Relaxed point defects in CaHfO3 (Pnma)

Each is one defect in a periodic cell, named by the atoms that it adds and removes. Nearby atoms may have rearranged, and its site needn't be the most stable one. Unless it was free, the lattice is the bulk crystal's, which may come from another functional.

One interstitial H atom (Ca4HHf4O12, net moment 1 μB), relaxed in r2SCAN with the lattice free:
21
Lattice="-0.0026 -0.005 5.5829 5.7567 -0.0185 -0.0027 -0.0257 7.9945 -0.0071" pbc="T T T"
Hf 2.892 3.977 0.009
Hf 2.904 7.954 0.02
Ca 5.485 5.958 0.064
O 2.746 1.971 0.515
O 1.166 4.376 1.113
O 1.202 7.465 1.134
O 4.05 4.447 1.668
O 4.073 7.492 1.671
H 1.245 1.674 2.097
O 5.367 1.988 2.167
Ca 2.609 5.979 2.728
Hf -0.008 4.015 2.79
Hf 0.026 7.976 2.779
Ca 3.188 1.955 2.947
O 0.214 5.982 3.358
O 1.686 3.534 3.924
O 1.719 0.36 3.977
O 4.628 0.395 4.456
O 4.596 3.538 4.455
O 3.119 5.957 4.991
Ca 0.299 2.003 5.477
